Relaxed structures from a DFT study of these cases:
- an O vacancy with added NH near the interface of amorphous HfO2 on amorphous In2O3
- an O vacancy near the interface of amorphous HfO2 on amorphous In2O3

They can include metastable forms and reference structures, such as a clean host or a free molecule. Learned potentials proposed many of the starting structures, and made any amorphous part.

A periodic cell (HHf40In52NO157, charge +2), relaxed in HSE06:
251
Lattice="11 0 0 0 11 0 0 0 26.2338" pbc="T T T"
O 7.833 3.68 -0.001
O 10.878 9.522 0.006
Hf 7.722 8.166 0.202
Hf 5.66 5.481 0.334
O 9.53 7.185 0.268
O 5.811 9.48 0.276
O 0.009 4.581 0.423
In 1.847 5.684 0.457
O 3.953 6.438 0.497
In 9.82 0.257 0.638
O 1.028 0.852 0.603
O 7.717 0.918 0.751
O 2.7 3.69 1.005
O 2.768 9.679 1.112
In 4.277 8.29 1.349
In 5.704 0.36 1.394
In 0.749 2.918 1.441
O 3.752 1.292 1.605
O 6.559 7.143 1.614
O 8.666 9.371 1.65
O 9.883 2.004 1.938
In 10.752 8.278 1.86
In 7.899 2.863 2.045
O 1.521 7.138 2.033
O 5.58 4.603 2.12
In 2.092 0.14 2.453
O 6.085 2.013 2.659
In 4.192 3.07 2.693
O 0.942 4.679 2.986
O 0.255 10.049 3.047
O 8.183 4.668 3.224
O 5.622 10.173 3.206
O 1.305 1.918 3.328
O 4.302 7.454 3.349
In 7.477 9.211 3.283
In 6.314 6.028 3.456
In 10.122 5.303 3.654
In 2.365 6.372 3.737
O 10.012 7.383 3.704
In 10.239 1.488 3.969
O 8.213 1.99 4.103
O 3.469 4.492 4.166
O 7.122 7.619 4.461
O 2.686 10.494 4.474
In 6.319 0.92 4.574
O 4.323 1.996 4.643
In 1.572 3.553 4.685
In 4.258 8.999 4.82
O 7.908 10.421 4.893
O 10.388 3.42 4.96
In 0.81 9.52 5.006
O 2.261 7.962 5.213
In 8.101 3.711 5.31
O 6.291 5.046 5.398
O 10.689 0.398 5.649
O 1.293 5.519 5.643
In 8.899 7.5 5.554
In 4.75 3.665 5.834
O 9.192 5.489 5.813
In 3.224 0.798 6.076
O 5.108 10.634 6.085
O 6.657 2.416 6.226
O 1.846 2.471 6.433
O 10.357 8.796 6.426
O 4.619 7.853 6.632
In 8.994 10.473 6.607
In 2.616 6.683 6.93
In 10.774 4.787 6.975
In 5.97 6.25 7.197
O 7.635 7.76 7.197
O 4.085 5.121 7.25
In 0.32 1.464 7.461
O 4.2 2.234 7.475
O 1.852 10.766 7.476
O 9.871 3.027 7.774
In 6.02 1.304 7.871
In 5.778 9.214 7.875
O 7.396 10.691 7.968
O 1.421 4.803 8.277
O 10.111 10.979 8.36
In 2.935 3.505 8.51
O 1.502 7.515 8.451
In 0.341 9.207 8.527
O 7.152 4.965 8.551
O 9.896 5.751 8.838
O 4.652 10.744 8.864
In 8.228 7.072 9.107
O 5.967 7.462 9.066
O 1.483 1.962 9.315
In 2.684 0.166 9.413
In 8.896 3.88 9.373
O 9.549 8.722 9.654
O 6.383 2.023 9.77
In 0.854 5.986 9.84
In 8.556 10.615 9.921
In 5.938 4.194 10.1
O 3.957 4.032 10.188
O 1.337 9.914 10.32
O 6.685 9.727 10.502
O 9.264 1.504 10.666
In 5.465 0.375 10.79
In 0.25 2.089 10.953
O 10.36 4.022 11.016
O 7.717 3.939 11.106
In 5.778 7.8 11.147
O 8.018 7.089 11.212
O 3.644 7.455 11.217
O 3.515 0.819 11.26
O 0.473 7.253 11.418
O 1.794 4.989 11.505
O 5.823 5.707 11.679
In 9.686 8.26 11.817
In 2.04 8.638 11.808
In 3.752 5.43 11.921
In 7.851 2.19 12.178
O 8.835 10.17 12.182
N 9.905 4.394 12.334
O 6.415 0.814 12.551
In 7.893 5.566 12.696
O 1.073 1.858 12.803
In 3.206 2.1 12.845
H 9.763 3.534 12.857
In 0.466 5.64 12.977
O 4.393 3.696 13.108
O 5.792 8.599 13.11
O 0.246 9.186 13.259
O 9.605 6.954 13.493
O 3.109 9.091 13.509
In 7.124 10.068 13.482
O 9.363 1.828 13.748
In 10.136 10.867 13.706
O 7.171 3.432 13.878
O 4.11 6.105 14.186
O 1.454 4.147 14.316
O 3.633 1.021 14.55
O 6.998 5.899 14.572
Hf 0.257 2.659 14.717
Hf 5.432 4.39 14.733
O 1.017 6.652 14.673
Hf 4.484 8.14 14.705
In 2.205 10.45 14.739
O 8.903 9.459 14.876
Hf 10.529 7.971 15.047
O 0.521 0.59 15.122
O 7.009 0.463 15.166
Hf 7.984 2.376 15.472
O 9.722 3.782 15.486
Hf 2.518 5.56 15.557
O 6.21 8.435 15.693
O 1.126 8.977 15.787
O 3.629 3.907 15.908
O 3.853 9.827 16.024
O 5.955 2.737 16.129
Hf 4.916 0.71 16.154
O 9.374 6.649 16.283
O 3.358 7.286 16.306
O 9.248 1.089 16.433
Hf 7.241 6.934 16.381
O 0.947 2.495 16.601
O 5.733 5.49 16.635
Hf 8.175 10.332 16.666
Hf 9.453 4.815 17.226
O 8.057 3.365 17.333
O 10.159 9.883 17.28
O 1.777 5.127 17.364
Hf 2.334 8.659 17.366
O 6.173 10.709 17.4
Hf 0.111 0.775 17.484
O 3.713 1.281 17.596
Hf 2.617 3.182 17.66
O 7.969 8.512 17.706
Hf 6.267 4.12 17.931
O 1.665 10.532 17.894
O 0.723 7.569 18.097
O 7.707 5.713 18.175
O 4.444 3.549 18.529
O 10.635 4.517 18.742
O 8.268 10.723 18.803
Hf 10.07 8.624 18.879
O 1.528 1.755 18.958
O 10.104 1.627 19.061
Hf 6.52 9.786 19.132
O 3.266 9.126 19.177
Hf 1.24 5.889 19.342
Hf 2.964 0.245 19.397
O 5.884 7.909 19.351
O 2.16 3.967 19.621
O 3.165 6.343 19.56
O 9.044 7.264 19.916
O 4.989 10.86 19.914
O 6.182 4.548 20.025
Hf 0.256 3.005 20.133
Hf 7.167 6.469 20.194
O 10.448 9.985 20.265
Hf 8.921 0.699 20.453
Hf 4.133 3.758 20.51
Hf 4.046 7.737 20.495
O 0.464 7.545 20.565
O 7.209 1.893 20.663
O 3.689 1.8 20.792
O 0.305 4.99 21.142
O 7.17 10.3 21.084
O 1.936 10.817 21.194
O 8.444 5.203 21.296
O 9.605 2.552 21.359
O 5.495 6.708 21.469
Hf 5.643 0.867 21.573
Hf 0.853 9.174 21.74
Hf 9.903 6.599 21.834
Hf 7.46 3.58 21.87
O 1.108 2.544 21.983
O 3.207 4.77 21.972
O 7.809 7.639 22.021
O 2.773 8.148 21.999
O 5.381 2.954 22.15
O 9.311 0.188 22.401
O 10.02 8.579 22.639
O 4.258 0.007 22.742
Hf 2.477 1.139 22.82
Hf 8.051 9.612 22.884
Hf 1.328 4.504 22.987
O 0.714 6.54 23.121
O 6.457 4.863 23.209
Hf 10.233 1.841 23.302
Hf 6.436 6.886 23.357
O 6.778 0.4 23.542
O 8.218 2.849 23.549
Hf 4.438 4.451 23.615
O 6.155 8.912 23.628
O 0.818 0.655 23.804
O 3.011 2.872 23.821
O 1.159 9.095 23.815
O 9.313 6.304 23.913
O 4.52 6.503 23.896
O 10.779 3.713 23.994
Hf 2.609 7.37 23.965
O 2.493 5.274 24.497
Hf 5.016 10.358 24.54
Hf 10.477 7.924 24.679
O 8.584 9.043 24.796
O 3.129 0.486 24.882
O 3.513 8.966 24.903
O 9.366 1.189 25.051
Hf 7.434 1.813 25.115
In 9.437 4.771 25.335
O 6.885 6.612 25.375
O 4.993 3.915 25.5
O 5.483 1.16 25.613
O 1.279 7.393 25.578
Hf 1.779 10.136 25.56
In 3.558 2.285 25.882

A periodic cell (HHf40In52NO157, charge +1, net moment 1 μB), relaxed in HSE06:
251
Lattice="11 0 0 0 11 0 0 0 26.2338" pbc="T T T"
O 10.866 9.501 0.005
Hf 7.717 8.125 0.22
Hf 5.602 5.48 0.309
O 9.518 7.183 0.303
O 5.779 9.469 0.299
O 10.96 4.544 0.386
In 1.796 5.642 0.489
O 3.89 6.42 0.492
O 1.011 0.848 0.583
In 9.802 0.227 0.66
O 7.697 0.881 0.758
O 2.674 3.661 0.989
O 2.723 9.688 1.112
In 4.215 8.282 1.31
In 5.684 0.354 1.402
In 0.71 2.896 1.412
O 3.74 1.285 1.605
O 6.506 7.119 1.576
O 8.639 9.378 1.655
O 9.859 1.977 1.941
In 10.748 8.301 1.858
In 7.888 2.864 2.026
O 1.51 7.16 2.018
O 5.559 4.613 2.098
In 2.071 0.159 2.446
O 6.073 2.026 2.64
In 4.181 3.084 2.669
O 0.912 4.687 2.895
O 0.224 10.098 3.041
O 8.173 4.694 3.158
O 1.282 1.934 3.306
O 4.276 7.514 3.326
In 7.486 9.306 3.318
O 5.611 10.23 3.261
In 6.328 6.056 3.418
In 10.109 5.353 3.584
In 2.361 6.428 3.721
O 10.026 7.434 3.688
In 10.226 1.52 3.99
O 8.2 2.038 4.095
O 3.455 4.537 4.114
O 7.146 7.656 4.405
O 2.659 10.574 4.502
In 6.3 0.993 4.59
O 4.313 2.057 4.637
In 1.567 3.593 4.614
In 4.223 9.076 4.786
O 10.385 3.477 4.911
In 0.774 9.584 5.004
O 7.884 10.493 4.951
O 2.236 8.038 5.182
In 8.083 3.776 5.275
O 6.287 5.123 5.365
O 1.273 5.591 5.513
In 8.902 7.567 5.543
O 10.681 0.465 5.691
O 9.174 5.551 5.687
In 4.734 3.758 5.799
In 3.199 0.893 6.113
O 5.08 10.735 6.125
O 6.649 2.499 6.205
O 1.817 2.542 6.383
O 10.331 8.881 6.419
O 4.594 7.977 6.597
In 8.976 10.544 6.675
In 10.758 4.825 6.834
In 2.583 6.739 6.879
O 7.586 7.916 7.13
O 4.099 5.255 7.169
In 5.948 6.398 7.158
In 0.328 1.586 7.516
O 4.196 2.378 7.451
O 1.874 10.896 7.585
O 9.845 3.133 7.706
In 5.693 9.421 7.82
In 6.03 1.473 7.902
O 1.477 4.968 8.105
O 7.397 10.826 8.071
O 10.113 0.101 8.402
O 1.498 7.659 8.364
In 2.959 3.647 8.528
O 7.177 5.218 8.549
O 9.816 5.957 8.53
In 0.42 9.387 8.534
In 8.186 7.249 9.033
O 4.702 10.981 8.968
O 5.934 7.757 9.062
O 1.545 2.127 9.31
In 9.036 4.009 9.417
In 2.712 0.333 9.568
In 0.639 6.132 9.563
O 9.625 8.823 9.63
O 6.46 2.333 9.714
In 8.622 10.839 10.017
O 4.057 4.367 10.061
In 6.063 4.406 10.117
O 1.458 9.908 10.359
O 9.402 1.847 10.638
O 10.726 4.46 10.595
O 6.643 10.043 10.834
In 5.499 0.83 10.892
In 0.445 2.579 11.04
O 7.955 7.361 11.123
In 5.676 8.011 11.126
O 7.897 4.293 11.204
O 3.528 1.153 11.344
O 3.604 7.393 11.255
O 0.622 7.036 11.387
O 5.808 5.895 11.647
In 9.79 8.244 11.706
O 2.021 4.198 11.881
In 2.045 8.585 11.857
In 3.776 5.388 11.956
O 8.998 10.223 12.085
In 8.252 2.546 12.353
O 6.716 1.19 12.488
In 0.437 5.317 12.728
In 7.684 5.935 12.651
O 0.881 1.655 12.847
In 2.975 2.394 13.025
O 4.578 3.677 13.103
N 9.832 3.978 13.137
O 5.861 8.627 13.166
O 0.253 9.007 13.157
In 7.113 10.262 13.152
O 9.57 6.796 13.282
O 3.147 9.072 13.533
In 10.253 10.774 13.657
H 9.325 4.435 13.898
O 9.3 1.593 14
O 7.218 3.432 14.14
O 4.074 6.055 14.173
O 1.564 3.845 14.415
O 6.881 5.962 14.548
O 0.965 6.388 14.461
O 3.618 1.052 14.578
Hf 4.527 8.079 14.725
Hf 0.185 2.51 14.764
Hf 5.468 4.311 14.783
O 9.002 9.304 14.817
In 2.263 10.422 14.791
Hf 10.538 7.775 14.922
O 6.963 0.298 15.118
O 0.52 0.448 15.198
Hf 2.487 5.459 15.509
Hf 7.936 2.201 15.592
O 9.708 3.596 15.674
O 1.113 8.779 15.688
O 6.183 8.353 15.82
O 3.658 3.86 15.943
O 3.869 9.75 16.034
Hf 4.927 0.631 16.156
O 5.921 2.584 16.241
O 9.352 6.481 16.193
O 3.324 7.197 16.29
Hf 7.235 6.835 16.407
O 9.173 0.912 16.577
Hf 8.192 10.126 16.569
O 0.919 2.355 16.667
O 5.768 5.381 16.669
O 10.187 9.74 17.247
Hf 9.414 4.711 17.303
O 1.742 5.041 17.341
Hf 2.258 8.531 17.345
O 6.254 10.675 17.427
Hf 0.079 0.65 17.514
O 8.031 3.24 17.461
O 3.705 1.183 17.616
Hf 2.595 3.09 17.643
O 8.001 8.367 17.691
O 1.675 10.431 17.833
Hf 6.25 4.008 17.982
O 0.674 7.472 18.117
O 7.698 5.629 18.222
O 4.418 3.451 18.554
O 10.625 4.428 18.791
Hf 10.002 8.596 18.892
O 8.38 10.433 18.883
O 1.512 1.624 19.007
O 10.079 1.538 19.092
Hf 6.535 9.691 19.12
O 3.216 9.011 19.163
Hf 1.222 5.802 19.345
O 5.875 7.825 19.348
Hf 2.955 0.136 19.369
O 2.138 3.868 19.611
O 3.153 6.238 19.574
O 9.03 7.193 19.945
O 4.978 10.742 19.909
Hf 0.251 2.903 20.144
O 6.158 4.463 20.065
Hf 7.155 6.392 20.216
O 10.511 9.923 20.285
Hf 8.915 0.6 20.47
Hf 4.107 3.663 20.517
Hf 4.028 7.654 20.485
O 7.204 1.802 20.647
O 0.467 7.443 20.592
O 3.69 1.699 20.797
O 7.143 10.229 21.103
O 0.304 4.903 21.165
O 1.963 10.717 21.215
O 8.436 5.124 21.31
O 9.594 2.47 21.379
O 5.481 6.649 21.485
Hf 5.627 0.775 21.555
Hf 0.861 9.082 21.74
Hf 9.905 6.522 21.84
Hf 7.45 3.494 21.865
O 1.103 2.451 21.994
O 3.199 4.697 21.975
O 7.795 7.573 22.036
O 2.784 8.053 22.018
O 5.376 2.863 22.159
O 9.305 0.105 22.411
O 10.014 8.504 22.645
O 4.264 10.927 22.75
Hf 2.482 1.056 22.81
Hf 8.034 9.538 22.897
Hf 1.328 4.432 22.993
O 0.704 6.466 23.14
O 6.45 4.792 23.206
Hf 10.234 1.759 23.306
Hf 6.431 6.817 23.367
O 6.779 0.324 23.561
O 8.218 2.792 23.557
Hf 4.434 4.38 23.614
O 6.143 8.841 23.658
O 0.825 0.574 23.821
O 3.001 2.807 23.814
O 1.154 9.022 23.822
O 9.3 6.242 23.924
O 4.524 6.428 23.94
O 10.779 3.626 23.991
Hf 2.601 7.3 23.991
O 2.485 5.209 24.5
Hf 5.012 10.303 24.557
Hf 10.462 7.861 24.688
O 8.575 8.988 24.802
O 3.134 0.437 24.876
O 3.496 8.91 24.934
O 9.359 1.122 25.055
Hf 7.423 1.744 25.113
In 9.401 4.665 25.28
O 6.893 6.561 25.379
O 4.971 3.872 25.508
Hf 1.751 10.117 25.535
O 5.468 1.123 25.608
O 1.25 7.327 25.585
In 3.534 2.247 25.875
O 7.823 3.606 26.209

A periodic cell (HHf40In52NO157), relaxed in HSE06:
251
Lattice="11 0 0 0 11 0 0 0 26.2338" pbc="T T T"
O 10.866 9.499 0.008
Hf 7.716 8.124 0.218
Hf 5.58 5.491 0.3
O 9.514 7.183 0.305
O 5.778 9.474 0.301
O 10.951 4.541 0.379
In 1.783 5.642 0.5
O 3.872 6.431 0.501
O 1.012 0.848 0.581
In 9.802 0.225 0.658
O 7.696 0.877 0.759
O 2.671 3.66 0.985
O 2.723 9.689 1.114
In 4.221 8.29 1.32
In 5.683 0.359 1.403
In 0.707 2.896 1.408
O 3.739 1.286 1.606
O 6.489 7.131 1.575
O 8.635 9.378 1.655
O 9.857 1.972 1.938
In 10.741 8.306 1.861
In 7.889 2.864 2.023
O 1.498 7.164 2.025
O 5.554 4.62 2.088
In 2.07 0.16 2.446
O 6.071 2.033 2.638
In 4.179 3.09 2.666
O 0.913 4.685 2.872
O 0.222 10.102 3.042
O 8.174 4.697 3.142
O 1.282 1.936 3.299
O 4.266 7.533 3.333
In 7.484 9.309 3.32
O 5.61 10.237 3.26
In 6.353 6.045 3.411
In 10.112 5.356 3.575
In 2.364 6.442 3.722
O 10.011 7.436 3.679
In 10.226 1.52 3.989
O 8.198 2.042 4.092
O 3.453 4.547 4.106
O 7.144 7.657 4.401
O 2.656 10.583 4.504
In 6.295 0.999 4.591
O 4.306 2.067 4.632
In 1.565 3.6 4.602
In 4.221 9.088 4.8
O 10.386 3.485 4.881
O 7.882 10.5 4.948
In 0.772 9.596 5.012
O 2.235 8.05 5.189
In 8.09 3.771 5.284
O 6.294 5.122 5.357
O 1.261 5.603 5.483
In 8.899 7.566 5.547
O 10.679 0.468 5.689
O 9.173 5.551 5.663
In 4.732 3.769 5.797
In 3.19 0.906 6.119
O 5.074 10.751 6.126
O 6.641 2.501 6.197
O 1.8 2.545 6.368
O 10.323 8.884 6.409
O 4.598 7.996 6.607
In 8.972 10.545 6.677
In 10.757 4.834 6.821
In 2.58 6.741 6.876
O 7.581 7.921 7.129
O 4.107 5.274 7.154
In 5.95 6.408 7.162
O 4.182 2.399 7.444
In 0.327 1.596 7.529
O 9.818 3.133 7.647
O 1.875 10.912 7.594
In 5.688 9.431 7.846
In 6.014 1.476 7.894
O 1.501 4.996 8.06
O 7.392 10.834 8.063
O 10.112 0.106 8.396
O 1.502 7.681 8.352
O 7.176 5.226 8.541
O 9.816 5.981 8.474
In 2.951 3.656 8.55
In 0.424 9.404 8.551
O 4.702 0.002 8.97
In 8.19 7.247 9.034
O 5.939 7.766 9.078
O 1.546 2.142 9.316
In 9.031 3.972 9.394
In 0.629 6.147 9.526
In 2.718 0.356 9.595
O 9.619 8.835 9.624
O 6.46 2.359 9.682
In 8.62 10.864 10.027
O 4.066 4.398 10.053
In 6.075 4.423 10.131
O 1.475 9.911 10.364
O 10.757 4.449 10.463
O 9.417 1.86 10.597
O 6.649 10.07 10.832
In 5.527 0.879 10.905
In 0.45 2.617 11.083
O 7.959 7.341 11.123
O 7.913 4.289 11.185
In 5.7 8.007 11.155
O 3.555 1.191 11.35
O 3.614 7.398 11.267
O 0.6 7.045 11.358
O 5.82 5.891 11.676
In 9.777 8.256 11.704
O 2.005 4.219 11.877
In 2.042 8.575 11.865
In 3.771 5.389 11.963
O 9.01 10.226 12.083
In 8.378 2.59 12.392
O 6.799 1.243 12.455
In 0.344 5.329 12.675
In 7.734 5.878 12.66
O 0.902 1.584 12.826
In 2.968 2.411 13.059
O 4.592 3.678 13.105
N 10.044 3.814 13.172
O 5.856 8.68 13.173
O 0.258 8.989 13.154
In 7.124 10.313 13.152
O 9.559 6.823 13.286
O 3.137 9.074 13.544
In 10.272 10.753 13.668
H 9.482 4.24 13.906
O 9.242 1.494 14.059
O 7.261 3.47 14.165
O 4.07 6.061 14.167
O 1.675 3.771 14.427
O 6.866 5.995 14.533
O 0.942 6.342 14.458
O 3.643 1.04 14.577
Hf 0.15 2.559 14.679
Hf 4.53 8.086 14.723
Hf 5.487 4.32 14.776
O 8.999 9.284 14.825
In 2.256 10.439 14.792
Hf 10.533 7.747 14.923
O 6.929 0.285 15.126
O 0.514 0.47 15.204
Hf 2.489 5.445 15.488
Hf 7.94 2.196 15.618
O 1.106 8.774 15.676
O 9.687 3.541 15.77
O 6.182 8.362 15.834
O 3.69 3.877 15.975
O 3.858 9.747 16.04
Hf 4.931 0.626 16.153
O 5.92 2.582 16.236
O 9.346 6.463 16.204
O 3.319 7.195 16.282
Hf 7.235 6.834 16.398
O 9.129 0.892 16.635
Hf 8.181 10.106 16.561
O 0.901 2.38 16.673
O 5.773 5.388 16.658
O 10.181 9.733 17.239
Hf 9.391 4.693 17.331
O 1.742 5.049 17.336
Hf 2.249 8.531 17.327
O 6.253 10.673 17.443
Hf 0.075 0.672 17.482
O 7.997 3.227 17.522
O 3.697 1.175 17.615
Hf 2.579 3.09 17.618
O 7.994 8.36 17.703
O 1.661 10.432 17.825
Hf 6.223 4.012 17.981
O 0.67 7.474 18.122
O 7.67 5.637 18.234
O 4.409 3.425 18.567
O 10.621 4.431 18.811
Hf 9.989 8.607 18.884
O 8.387 10.401 18.91
O 1.508 1.617 19.014
O 10.079 1.531 19.098
Hf 6.533 9.683 19.123
O 3.199 9.001 19.163
Hf 1.221 5.8 19.334
Hf 2.944 0.134 19.352
O 5.864 7.822 19.356
O 2.128 3.865 19.609
O 3.157 6.22 19.588
O 9.034 7.184 19.947
O 4.968 10.735 19.908
Hf 0.251 2.897 20.139
O 6.143 4.463 20.074
Hf 7.151 6.388 20.211
O 10.511 9.914 20.297
Hf 8.919 0.595 20.47
Hf 4.091 3.659 20.515
Hf 4.021 7.651 20.484
O 0.476 7.431 20.603
O 7.203 1.793 20.653
O 3.682 1.693 20.807
O 7.126 10.226 21.115
O 0.301 4.9 21.178
O 1.964 10.709 21.221
O 8.428 5.122 21.313
O 9.592 2.469 21.383
Hf 5.616 0.771 21.546
O 5.476 6.65 21.495
Hf 0.86 9.075 21.739
Hf 9.906 6.517 21.833
Hf 7.443 3.489 21.861
O 1.1 2.446 21.998
O 3.192 4.696 21.983
O 7.793 7.575 22.036
O 2.788 8.044 22.029
O 5.371 2.859 22.162
O 9.302 0.102 22.414
O 10.013 8.498 22.648
Hf 2.481 1.049 22.805
O 4.267 10.922 22.754
Hf 8.03 9.535 22.897
Hf 1.324 4.43 22.995
O 6.449 4.785 23.211
O 0.695 6.463 23.157
Hf 10.235 1.755 23.302
Hf 6.434 6.81 23.365
O 6.782 0.313 23.576
O 8.214 2.788 23.556
Hf 4.433 4.374 23.613
O 6.144 8.832 23.671
O 0.825 0.568 23.822
O 3.001 2.801 23.816
O 1.153 9.016 23.826
O 9.288 6.238 23.923
O 10.776 3.619 23.994
O 4.53 6.418 23.962
Hf 2.602 7.294 23.998
O 2.481 5.205 24.504
Hf 5.014 10.301 24.56
Hf 10.461 7.853 24.685
O 8.577 8.986 24.805
O 3.134 0.432 24.878
O 3.496 8.907 24.937
O 9.362 1.119 25.054
Hf 7.424 1.736 25.11
In 9.392 4.657 25.271
O 6.894 6.556 25.384
O 4.965 3.873 25.511
Hf 1.75 10.113 25.534
O 5.465 1.126 25.61
O 1.247 7.326 25.592
In 3.53 2.244 25.874
O 7.826 3.594 26.206

A periodic cell (HHf40In52NO157), relaxed in HSE06:
251
Lattice="11 0 0 0 11 0 0 0 26.2338" pbc="T T T"
O 10.872 9.492 0.022
Hf 7.718 8.111 0.24
Hf 5.549 5.518 0.342
O 9.519 7.165 0.299
O 5.784 9.458 0.289
O 10.986 4.536 0.397
O 3.85 6.459 0.53
In 9.826 0.225 0.636
O 1.042 0.852 0.564
In 1.777 5.674 0.595
O 7.733 0.837 0.735
O 2.71 3.668 0.99
O 2.735 9.712 1.097
In 5.727 0.349 1.394
In 0.755 2.893 1.407
In 4.222 8.314 1.371
O 3.784 1.286 1.603
O 6.495 7.133 1.619
O 8.641 9.329 1.692
O 9.895 1.959 1.908
In 10.724 8.328 1.904
In 7.942 2.864 2.03
O 5.574 4.621 2.113
O 1.498 7.234 2.069
In 2.103 0.168 2.445
O 6.119 2.03 2.616
In 4.203 3.087 2.688
O 8.299 4.738 2.946
O 1.006 4.754 2.883
O 0.217 10.161 3.066
O 1.349 1.962 3.283
O 5.642 10.234 3.253
In 6.588 5.919 3.42
O 4.191 7.609 3.355
In 7.473 9.238 3.357
In 10.16 5.332 3.6
O 10.063 7.435 3.738
In 2.358 6.475 3.781
In 10.279 1.475 3.937
O 8.249 2.06 4.106
O 3.492 4.537 4.153
O 7.201 7.581 4.447
O 2.668 10.595 4.502
In 6.344 0.996 4.561
O 4.364 2.048 4.637
In 1.585 3.627 4.638
O 10.445 3.446 4.784
In 4.211 9.093 4.839
O 7.897 10.482 4.945
In 0.792 9.611 5.033
O 2.231 8.069 5.281
O 6.424 5.031 5.394
In 8.31 3.591 5.56
O 1.293 5.604 5.554
In 8.973 7.524 5.615
O 10.696 0.48 5.682
O 9.231 5.497 5.652
In 4.797 3.762 5.794
In 3.208 0.908 6.116
O 6.69 2.413 6.219
O 5.084 10.729 6.152
O 1.822 2.555 6.399
O 10.358 8.905 6.446
O 4.636 7.959 6.607
In 8.991 10.548 6.667
In 10.774 4.96 6.979
In 2.62 6.752 6.972
In 6.024 6.377 7.12
O 4.18 5.25 7.2
O 7.607 7.879 7.151
O 4.212 2.388 7.438
O 9.648 3.146 7.444
In 0.335 1.595 7.508
O 1.891 10.924 7.588
In 5.998 1.392 7.858
In 5.713 9.372 7.854
O 1.56 5.017 8.125
O 7.403 10.78 8.065
O 10.066 6.41 8.318
O 10.13 0.121 8.376
In 2.974 3.634 8.531
O 1.656 7.692 8.527
O 7.271 5.17 8.577
In 0.394 9.308 8.571
O 4.706 10.986 8.977
In 8.278 7.193 9.053
O 5.952 7.696 9.073
O 1.518 2.178 9.329
In 8.712 3.543 9.352
In 2.678 0.368 9.576
O 6.607 2.391 9.581
In 0.698 6.069 9.695
O 9.577 8.889 9.665
In 8.634 10.824 9.993
O 10.456 4.371 10.06
In 6.027 4.496 10.144
O 4.045 4.223 10.155
O 1.409 9.974 10.385
O 9.324 1.831 10.594
In 5.585 0.851 10.83
O 6.652 10.032 10.823
In 0.389 2.873 11.056
O 7.946 7.324 11.133
In 5.656 8.02 11.121
O 3.561 7.447 11.233
O 3.616 1.146 11.31
O 7.782 4.256 11.28
O 0.46 7.183 11.411
O 1.692 4.765 11.522
O 5.737 5.933 11.68
In 9.698 8.309 11.784
In 1.993 8.624 11.842
In 3.671 5.439 11.949
O 9.006 10.299 12.058
In 8.296 2.577 12.407
O 6.728 1.214 12.472
O 0.998 1.789 12.73
In 7.675 5.91 12.676
In 0.249 5.563 12.895
In 3.073 2.248 13.019
O 4.465 3.72 13.099
N 10.048 3.872 13.077
O 5.82 8.669 13.148
In 7.12 10.273 13.154
O 0.224 9.052 13.28
O 9.48 6.893 13.401
O 3.126 9.077 13.522
In 10.207 10.803 13.679
H 9.412 4.219 13.798
O 9.264 1.579 14.039
O 7.209 3.419 14.211
O 3.99 6.104 14.151
O 1.649 3.965 14.266
O 6.755 5.965 14.537
O 3.652 1.009 14.584
Hf 0.189 2.666 14.58
O 8.795 9.381 14.634
O 0.803 6.439 14.724
Hf 4.52 8.104 14.7
Hf 5.433 4.297 14.791
In 2.245 10.424 14.78
O 6.891 0.32 15.136
O 0.536 0.556 15.126
Hf 10.454 7.957 15.12
Hf 2.459 5.5 15.512
Hf 7.952 2.168 15.646
O 9.703 3.546 15.749
O 1.188 8.853 15.711
O 6.23 8.402 15.767
O 3.636 3.869 15.948
O 3.866 9.754 16.048
Hf 4.925 0.617 16.186
O 9.216 6.464 16.247
O 5.907 2.572 16.282
O 3.35 7.208 16.317
Hf 7.156 6.798 16.426
Hf 8.057 10.019 16.486
O 9.164 0.75 16.586
O 0.947 2.45 16.598
O 5.728 5.332 16.681
O 9.982 9.205 16.868
Hf 9.38 4.697 17.323
Hf 0.121 0.809 17.405
O 1.773 5.062 17.372
Hf 2.265 8.535 17.365
O 8.025 3.189 17.521
O 6.246 10.692 17.472
O 3.658 1.144 17.624
Hf 2.597 3.136 17.646
O 7.774 8.33 17.765
O 1.482 10.411 17.895
Hf 6.237 3.966 18.002
O 0.678 7.476 18.128
O 7.636 5.592 18.252
O 4.416 3.401 18.579
O 10.631 4.439 18.791
Hf 9.921 8.586 18.819
O 8.493 10.333 18.809
O 10.094 1.545 19.04
O 1.513 1.679 18.955
Hf 6.572 9.652 19.122
O 3.175 9.045 19.18
Hf 2.927 0.145 19.376
Hf 1.224 5.818 19.36
O 5.828 7.83 19.404
O 2.148 3.891 19.639
O 3.148 6.28 19.583
O 9.041 7.173 19.907
O 4.971 10.699 19.923
Hf 0.255 2.917 20.139
O 6.134 4.445 20.093
Hf 7.135 6.379 20.227
O 10.498 9.876 20.253
Hf 8.962 0.558 20.426
Hf 4.103 3.638 20.541
Hf 4.019 7.68 20.518
O 7.223 1.766 20.617
O 0.485 7.404 20.638
O 3.671 1.673 20.802
O 7.204 10.21 21.054
O 0.293 4.885 21.182
O 1.93 10.725 21.217
O 9.613 2.432 21.344
O 8.431 5.105 21.292
Hf 5.646 0.742 21.545
O 5.465 6.641 21.515
Hf 0.841 9.072 21.737
Hf 7.442 3.466 21.84
Hf 9.905 6.501 21.842
O 1.112 2.446 21.995
O 3.208 4.69 21.987
O 7.799 7.55 22.017
O 2.77 8.055 22.052
O 5.383 2.819 22.152
O 9.337 0.079 22.376
O 10.008 8.483 22.646
O 4.268 10.907 22.739
Hf 2.499 1.05 22.811
Hf 8.048 9.523 22.89
Hf 1.331 4.422 23.011
O 6.45 4.768 23.193
O 0.676 6.437 23.179
Hf 10.246 1.743 23.28
Hf 6.454 6.792 23.384
O 6.79 0.288 23.518
O 8.225 2.74 23.509
Hf 4.434 4.383 23.635
O 6.149 8.821 23.635
O 0.842 0.563 23.822
O 3.013 2.801 23.822
O 1.133 9.003 23.837
O 9.264 6.228 23.922
O 10.775 3.607 23.994
O 4.545 6.423 23.985
Hf 2.598 7.288 24.019
O 2.502 5.202 24.495
Hf 5.021 10.284 24.549
Hf 10.461 7.84 24.7
O 8.568 8.968 24.802
O 3.157 0.436 24.872
O 3.492 8.913 24.922
O 9.377 1.078 25.015
Hf 7.454 1.727 25.1
In 9.424 4.668 25.299
O 6.882 6.546 25.41
O 4.987 3.887 25.528
Hf 1.755 10.126 25.528
O 5.499 1.11 25.586
O 1.247 7.302 25.604
In 3.566 2.242 25.883
O 7.885 3.535 26.172
